Relaxed surfaces of InNaHg2S4 (I-42m)

Miller indices refer to the conventional cell with roughly a = 6.2 Å, c = 11.2 Å. A slab's termination, or an adsorbate's site, needn't be the most stable one. Unless it was free, the lattice is the bulk crystal's, which may come from another functional.

A (001) slab (6 Hg, 3 In, 3 Na and 12 S atoms), relaxed in r2SCAN+rVV10:
24
Lattice="6.1117 0 0 0 6.1117 0 0 0 31.4414" pbc="T T F"
Hg 0 3.056 8.588
S 4.337 1.551 8.686
S 1.774 4.561 8.686
Na 0 0 10.118
In 3.056 3.056 10.183
S 1.577 1.646 11.576
S 4.534 4.466 11.576
Hg 3.056 0 12.826
Hg 0 3.056 13.088
S 4.645 1.409 14.331
S 1.466 4.702 14.331
In 0 0 15.721
Na 3.056 3.056 15.721
S 1.466 1.409 17.111
S 4.645 4.702 17.111
Hg 0 3.056 18.353
Hg 3.056 0 18.615
S 4.534 1.646 19.866
S 1.577 4.466 19.866
Na 0 0 21.323
In 3.056 3.056 21.258
S 1.774 1.551 22.755
S 4.337 4.561 22.755
Hg 0 3.056 22.854

A (001) slab (6 Hg, 3 In, 3 Na and 12 S atoms), relaxed in r2SCAN+rVV10 with the first 8 atoms held:
24
Lattice="6.1117 0 0 0 6.1117 0 0 0 30.05" pbc="T T F"
Na 0 0 12.95
In 3.056 3.056 12.95
S 1.619 1.619 14.342
S 4.493 4.493 14.342
Hg 3.056 0 15.721
Hg 0 3.056 15.721
S 4.675 1.437 17.1
S 1.437 4.675 17.1
In 0 0 7.003
Na 3.056 3.056 7.838
S 1.348 1.348 8.774
S 4.763 4.763 8.774
Hg 3.056 0 10.166
Hg 0 3.056 10.166
S 4.489 1.623 11.549
S 1.623 4.489 11.549
In 0 0 18.474
Na 3.056 3.056 18.607
S 1.385 1.385 19.929
S 4.727 4.727 19.929
Hg 3.056 0 21.319
Hg 0 3.056 21.319
S 3.797 2.315 22.556
S 2.315 3.797 22.556
